Relaxed surfaces of Hf3Ca2O8 (P-1)

Miller indices refer to the conventional cell with roughly a = 6.3 Å, b = 7.5 Å, c = 8.1 Å, alpha = 76.1°, beta = 73.7°, gamma = 72.2°. A slab's termination, or an adsorbate's site, needn't be the most stable one. Unless it was free, the lattice is the bulk crystal's, which may come from another functional.

A (201) slab (16 Ca, 24 Hf and 64 O atoms), relaxed in r2SCAN:
104
Lattice="7.5274 0 0 1.9297 15.4517 0 0 0 25.8163" pbc="T T F"
O 3.373 4.133 7.309
O 7.845 10.389 7.434
O 2.303 7.332 7.686
O 3.704 10.253 7.707
O 5.129 0.944 7.993
O 5.643 13.806 7.971
O 2.251 1.063 8.124
O 5.48 7.82 8.123
Ca 5.89 11.467 8.08
O 1.883 14.933 8.21
Hf 1.882 11.129 8.342
Ca 7.364 1.875 8.415
Hf 2.211 5.38 8.351
Ca 7.723 8.297 8.428
Hf 3.821 2.462 8.482
Hf 3.864 14.615 8.545
Hf 3.706 8.453 8.62
Ca 5.663 5.588 8.676
Hf 7.466 14.543 8.665
O 5.619 3.391 8.882
O 7.995 12.565 9.054
O 3.249 12.594 9.246
O 7.931 5.921 9.29
O 2.051 3.554 9.374
O 1.944 9.578 9.488
O 3.573 5.984 9.563
O 5.5 11.225 10.291
O 4.138 14.725 10.507
O 3.825 1.914 10.575
O 7.669 1.942 10.623
O 7.337 14.926 10.637
O 7.102 8.196 10.807
O 4.19 8.309 10.783
Ca 5.856 3.283 11.136
O 5.704 5.608 11.117
Hf 3.998 12.472 11.147
Hf 1.824 2.944 11.245
Hf 7.602 6.298 11.394
Ca 7.613 12.632 11.403
Hf 3.851 6.359 11.532
Hf 5.816 9.617 11.519
Ca 1.826 9.209 11.624
Ca 2.121 15.43 11.626
Hf 3.684 0.173 11.682
O 1.95 6.925 11.908
O 8.048 4.314 11.971
O 7.525 10.546 12.01
O 3.302 4.276 12.225
O 5.464 13.417 12.22
O 3.966 10.761 12.31
O 2.39 13.159 12.254
O 2.089 1.267 12.433
O 5.609 3.095 13.383
O 5.662 9.052 13.507
O 4.396 0.085 13.591
O 4.164 6.396 13.596
O 7.238 6.654 13.562
O 7.178 0.047 13.845
O 2.103 9.267 13.807
O 7.679 12.888 13.909
Hf 4.015 4.189 14.135
Ca 7.507 4.383 14.19
Ca 7.803 10.604 14.193
Hf 3.813 10.196 14.297
Hf 5.777 13.454 14.284
Ca 2.015 7.181 14.414
Hf 2.026 13.515 14.422
Hf 5.874 1.418 14.571
Ca 1.843 1.078 14.68
Hf 5.63 7.341 14.669
O 3.924 14.205 14.7
O 5.438 11.504 15.034
O 2.526 11.617 15.009
O 3.873 2.447 15.241
O 7.557 2.419 15.194
O 2.291 4.887 15.179
O 5.491 5.088 15.309
O 4.128 8.588 15.525
O 7.685 10.235 16.328
O 6.055 13.83 16.253
O 5.648 0.808 16.442
O 9.225 13.892 16.526
O 6.379 7.219 16.57
O 1.633 7.248 16.762
O 2.08 0.971 16.935
Ca 3.965 14.225 17.14
Hf 2.163 5.27 17.151
Hf 5.922 11.36 17.196
Hf 3.877 1.899 17.334
Hf 5.764 5.198 17.271
Ca 0.335 2.486 17.402
Ca 1.905 11.516 17.388
Hf 7.747 8.684 17.475
Hf 7.417 14.433 17.465
O 7.746 4.88 17.606
O 5.447 3.298 17.692
Ca 3.739 8.346 17.736
O 4.149 11.993 17.693
O 2.57 3.418 17.823
O 3.985 6.007 17.846
O 5.924 9.56 18.11
O 7.326 12.481 18.131
O 1.783 9.424 18.382
O 4.325 0.228 18.507

A (201) slab (16 Ca, 24 Hf and 64 O atoms), relaxed in r2SCAN:
104
Lattice="7.5274 0 0 1.9297 15.4517 0 0 0 28.1238" pbc="T T F"
O 2.782 4.766 8.317
O 5.021 11.191 8.312
O 0.287 2.289 8.688
O 4.172 14.491 8.758
O 7.002 8.166 9.105
O 7.371 15.183 9.142
O 4.047 8.151 9.206
Ca 0.232 0.168 9.413
Hf 1.819 3.391 9.383
Ca 6.028 3.397 9.391
O 5.584 5.579 9.365
Hf 4.074 12.541 9.408
Hf 5.565 9.589 9.55
Hf 3.635 6.155 9.605
Ca 1.738 9.099 9.606
Ca 7.66 12.763 9.748
Hf 5.627 15.343 9.923
Hf 7.325 6.452 10.029
O 7.354 10.622 9.966
O 2.593 1.575 10.147
O 1.764 6.891 10.097
O 7.894 4.441 10.31
O 2.302 13.101 10.32
O 5.53 13.276 10.544
O 3.996 10.815 10.561
O 3.065 4.28 10.782
O 5.534 3.05 11.546
O 4.111 6.414 11.726
O 5.627 9.065 11.676
O 7.208 0.072 11.793
O 1.995 9.302 11.82
O 4.285 0.005 11.951
O 7.24 6.748 11.996
O 7.657 12.844 12.12
Ca 7.601 10.492 12.23
Hf 3.697 10.203 12.432
Hf 4.001 4.248 12.484
Hf 2.018 13.552 12.482
Ca 1.941 1.119 12.642
Ca 2.07 7.216 12.637
Hf 5.774 13.458 12.626
Hf 5.895 1.398 12.651
Ca 7.627 4.444 12.715
O 3.914 14.229 12.843
Hf 5.464 7.402 12.853
O 7.593 2.334 13.223
O 2.552 11.671 13.173
O 5.367 11.476 13.27
O 3.904 2.46 13.475
O 5.496 5.192 13.513
O 2.389 4.904 13.605
O 3.931 8.545 13.632
O 7.622 10.307 14.492
O 9.163 13.948 14.519
O 5.718 0.94 14.648
O 6.056 13.66 14.611
O 2.03 1.066 14.9
O 6.185 7.376 14.854
O 1.473 7.18 14.951
O 7.638 4.623 15.281
Hf 6.088 11.449 15.271
Ca 3.925 14.408 15.409
Hf 3.727 2.002 15.473
Ca 7.681 2.281 15.482
Hf 5.778 5.394 15.498
Ca 1.954 11.635 15.486
Hf 2.007 5.299 15.642
Hf 7.551 14.603 15.64
Hf 7.855 8.649 15.692
Ca 3.952 8.36 15.894
O 3.895 6.008 16.003
O 4.312 12.104 16.127
O 5.338 3.395 16.172
O 2.415 3.328 16.331
O 2.03 9.55 16.304
O 5.925 9.786 16.448
O 7.441 12.437 16.398
O 4.088 0.35 16.578
O 8.488 14.571 17.341
O 6.022 5.576 17.58
O 7.556 8.037 17.563
O 1.723 5.751 17.804
O 3.659 14.411 17.814
O 7.029 1.825 17.977
O 2.261 11.961 18.026
Hf 4.227 12.4 18.095
Hf 5.925 3.508 18.2
O 4.199 8.23 18.158
Ca 3.892 6.088 18.376
Ca 2.287 9.753 18.518
Hf 7.917 12.697 18.518
Hf 5.987 9.263 18.574
Hf 0.276 0.009 18.741
Ca 3.594 0.003 18.733
Ca 1.863 3.232 18.711
Hf 7.478 6.311 18.716
O 5.968 13.273 18.759
O 7.506 10.701 18.917
O 4.181 3.668 18.982
O 4.551 10.686 19.019
O 1.808 1.11 19.436
O 7.38 4.36 19.366
O 6.532 7.661 19.812
O 8.77 14.086 19.807

A (10-2) slab (16 Ca, 24 Hf and 64 O atoms), relaxed in r2SCAN:
104
Lattice="7.5274 0 0 -1.7528 15.7363 0 0 0 25.6594" pbc="T T F"
O 5.4 7.205 7.271
O 0.321 10.504 7.58
O 2.224 7.605 7.686
O 0.278 4.131 7.753
O 5.695 0.709 7.919
O 3.128 10.797 7.951
O 5.392 13.746 7.978
Ca 5.87 9.377 8.051
Ca 0.023 12.622 8.177
Ca -0.127 6.349 8.317
O 2.421 13.831 8.251
Hf 3.938 6.736 8.404
Ca 5.892 3.123 8.535
Hf 1.657 9.368 8.476
Hf 3.873 0.065 8.589
O 3.383 2.206 8.627
Hf 3.923 12.441 8.584
O 0.114 15.316 8.644
Hf 5.629 15.632 8.661
Hf 1.728 3.406 8.807
O 0.367 1.866 9.163
O -0.017 8.401 9.207
O 2.453 5.245 9.332
O 5.246 5.333 9.331
O 5.523 11.265 9.272
O 4.242 8.275 9.562
O 0.048 12.542 10.388
O 4.244 0.018 10.51
O 2.087 9.588 10.539
O 3.833 12.746 10.578
O 5.249 15.648 10.636
O 0.059 5.843 10.835
O 6.011 3.057 10.948
O 1.543 3.294 10.893
Ca 0.262 14.593 11.105
Ca 3.78 2.314 11.208
Hf 5.893 11.728 11.179
Hf 0.098 1.899 11.289
Hf 5.676 5.368 11.348
Hf 1.926 5.324 11.396
Ca 0.136 8.313 11.401
Hf 3.709 8.647 11.453
Ca 1.777 11.578 11.533
Hf 3.72 14.45 11.664
O 5.324 7.345 11.843
O 3.803 4.626 11.867
O 2.301 7.231 11.902
O 1.719 0.8 12.09
O 4.343 10.484 12.177
O -0.378 10.585 12.252
O 5.717 13.449 12.325
O 1.968 13.76 12.291
O 0.054 2.298 13.334
O 3.804 1.987 13.368
O 6.149 5.163 13.407
O 1.429 5.264 13.482
O 4.053 14.948 13.57
O 0.447 8.403 13.817
O 3.47 8.517 13.757
O 1.969 11.122 13.792
Hf 2.051 1.298 13.995
Ca 3.995 4.17 14.126
Hf 2.063 7.101 14.206
Ca 5.636 7.435 14.259
Hf 0.095 10.38 14.311
Hf 3.846 10.424 14.264
Hf 5.674 13.849 14.37
Hf -0.121 4.02 14.48
Ca 1.992 13.434 14.451
Ca 5.51 1.155 14.555
O -0.239 12.691 14.712
O 5.713 9.905 14.824
O 4.228 12.454 14.766
O 0.523 0.099 15.023
O 1.938 3.002 15.082
O 3.685 6.16 15.121
O 1.528 15.73 15.149
O 5.724 3.205 15.271
O 1.53 7.473 16.098
O 0.526 10.415 16.328
O 3.319 10.503 16.328
O 0.249 4.483 16.388
O 5.789 7.347 16.452
O 5.404 13.881 16.496
Hf 4.043 12.342 16.852
Hf 0.143 0.116 16.998
O 5.658 0.432 17.015
O 2.389 13.541 17.032
Hf 1.849 3.306 17.075
Ca -0.12 12.625 17.124
Hf 1.899 15.683 17.071
Hf 4.115 6.38 17.184
Hf 1.833 9.012 17.256
Ca 5.899 9.399 17.342
O 3.351 1.917 17.408
Ca 5.749 3.126 17.483
Ca -0.099 6.371 17.608
O 0.38 2.002 17.681
O 2.644 4.951 17.708
O 0.076 15.038 17.74
O 5.494 11.617 17.906
O 3.548 8.143 17.973
O 5.451 5.243 18.08
O 0.372 8.543 18.389

A (122) slab (16 Ca, 24 Hf and 64 O atoms), relaxed in r2SCAN with the first 46 atoms held:
104
Lattice="9.6246 0 0 4.3396 11.7795 0 0 0 26.3924" pbc="T T F"
O 6.439 3.07 10.894
O 11.477 8.179 11.07
O 8.761 9.116 11.117
O 3.619 1.021 11.189
O 11.111 11.304 11.344
Hf 9.078 11.109 11.407
Ca 4.283 3.085 11.547
Hf 1.601 0.745 11.641
Ca 7.861 1.623 11.702
Hf 10.468 4.046 11.677
Ca 3.451 6.468 11.651
Hf 9.711 7.346 11.712
Hf 12.638 9.935 11.677
Ca 7.029 5.006 11.807
Hf 6.573 8.761 11.947
O 4.54 8.567 12.01
O 7.693 7.071 12.165
O 6.89 10.755 12.237
O 13.799 11.692 12.284
O 4.873 5.022 12.46
O 8.752 3.793 12.726
O 11 5.768 12.711
O 1.826 2.481 12.805
O 9.466 11.131 13.587
O 9.916 7.844 13.682
O 12.164 9.819 13.667
O 6.419 8.59 13.933
O 7.117 1.92 14.108
O 4.401 2.857 14.156
O 3.599 6.542 14.228
Hf 4.719 4.851 14.445
O 6.751 5.045 14.383
Ca 4.262 8.606 14.586
Ca 8.715 0.21 14.69
Hf 8.278 3.677 14.715
Hf 11.205 6.266 14.68
Ca 7.841 7.144 14.741
Hf 10.448 9.567 14.715
Hf 5.351 1.087 14.751
Ca 7.009 10.527 14.845
O 9.805 2.308 15.048
Hf 2.213 2.503 14.986
O 3.333 0.812 15.203
O 2.53 4.496 15.275
O 9.439 5.434 15.323
O 4.853 10.543 15.498
O 9.463 0.125 7.547
O 4.883 8.471 7.581
O 6.992 10.709 7.735
O 7.936 7.082 7.841
O 10.73 9.261 7.914
O 8.629 3.668 8.053
O 1.853 2.748 8.182
O 11.012 5.686 8.154
Ca 8.642 9.326 8.402
Hf 5.188 10.378 8.358
O 4.664 3.178 8.543
Hf 9.015 5.554 8.532
Ca 12.258 7.979 8.524
Ca 3.364 0.885 8.615
Hf 9.702 1.795 8.629
Hf 5.959 7.119 8.57
Hf 2.921 4.429 8.657
Ca 11.406 11.15 8.76
Hf 6.629 3.271 8.989
O 4.181 6.107 8.993
O 7.681 1.553 9.122
O 6.925 5.262 9.331
O 9.235 11.306 9.433
O 1.318 0.298 9.69
O 13.199 10.01 9.7
O 6.301 8.506 9.857
O 9.486 5.609 10.526
O 9.896 2.396 10.636
O 2.6 4.338 10.579
O 8.691 9.275 15.813
O 11.02 11.216 15.756
O 11.43 8.003 15.867
O 4.991 5.106 16.535
O 5.634 1.535 16.703
O 7.717 3.602 16.692
O 2.057 2.306 16.959
O 4.367 8.35 17.061
O 8.896 0.28 17.27
O 7.111 7.505 17.399
Hf 4.662 10.341 17.403
Ca 9.51 2.462 17.632
Hf 8.371 9.183 17.736
Hf 6.875 0.038 17.763
Ca 3.587 0.947 17.778
Hf 5.333 6.493 17.822
O 6.628 10.434 17.849
Ca 8.658 5.633 17.868
Hf 11.901 8.058 17.861
Hf 6.103 3.234 18.034
Ca 2.649 4.286 17.991
O 9.904 7.926 18.239
O 9.439 10.864 18.21
O 12.287 9.944 18.339
O 10.186 4.351 18.478
O 3.355 6.53 18.552
O 4.299 2.903 18.658
O 7.113 1.708 18.846
O 6.409 5.141 18.811

A (100) slab (8 Ca, 12 Hf and 32 O atoms), relaxed in r2SCAN:
52
Lattice="7.5274 0 0 1.9268 7.8272 0 0 0 26.4372" pbc="T T F"
O 3.415 5.273 7.283
O 7.959 7.086 7.384
Hf 2.287 6.787 7.799
Ca 5.833 7.36 7.93
O 1.639 0.374 8.339
O 5.259 2.871 9.138
Hf 3.924 4.391 9.099
O 5.618 5.537 9.07
O 2.305 3.086 9.246
Ca 7.439 4.05 9.16
O 2.178 5.88 9.511
O 3.888 0.55 10.059
Hf 1.947 1.378 10.124
O 7.544 2 10.376
Hf 5.615 1.53 10.611
O 7.672 4.985 11.15
O 3.879 4.73 11.218
Ca 5.81 6.324 11.18
Hf 1.845 6.077 11.475
O 3.4 7.548 11.733
O 8.084 7.648 11.678
O 2.319 2.201 12.091
O 5.386 2.559 12.284
Ca 7.746 3.321 12.584
Hf 3.637 3.561 12.908
O 2.037 4.869 13.103
O 5.662 7.013 13.334
Hf 2.135 0.493 13.529
Ca 5.553 0.734 13.853
O 0.386 1.495 14.153
O 3.452 1.854 14.346
O 4.298 4.334 14.704
O 7.142 4.234 14.759
Hf 5.853 5.805 14.962
O 3.819 7.152 15.22
Ca 1.889 5.558 15.257
O 7.554 6.897 15.287
Hf 7.684 2.525 15.826
O 5.756 2.055 16.061
Hf 3.825 2.677 16.313
O 1.884 3.505 16.378
O 5.52 6.002 16.927
O 3.466 0.969 17.191
Ca 5.861 0.005 17.277
O 0.513 1.184 17.3
Hf 3.775 7.491 17.338
O 2.081 6.345 17.367
O 4.132 3.681 18.098
Ca 1.865 4.523 18.507
Hf 5.412 5.095 18.639
O 7.267 4.796 19.053
O 4.284 6.609 19.154
